Relaxed crystal structures

Na2ICl (R-3m), relaxed in r2SCAN:
{"group": "R-3m", "cell": {"a": 4.284, "c": 20.93}, "sites": [["Na", "6c", 0, 0, 0.2396], ["I", "3a", 0, 0, 0], ["Cl", "3b", 0, 0, 0.5]]}

Li2BrCl (R-3m), relaxed in r2SCAN:
{"group": "R-3m", "cell": {"a": 3.751, "c": 18.353}, "sites": [["Li", "6c", 0, 0, 0.2456], ["Br", "3a", 0, 0, 0], ["Cl", "3b", 0, 0, 0.5]]}

Na2BrCl (P4/mmm), relaxed in r2SCAN:
{"group": "P4/mmm", "cell": {"a": 4.095, "c": 5.786}, "sites": [["Br", "1a", 0, 0, 0], ["Cl", "1d", 0.5, 0.5, 0.5], ["Na", "1c", 0.5, 0.5, 0], ["Na", "1b", 0, 0, 0.5]]}
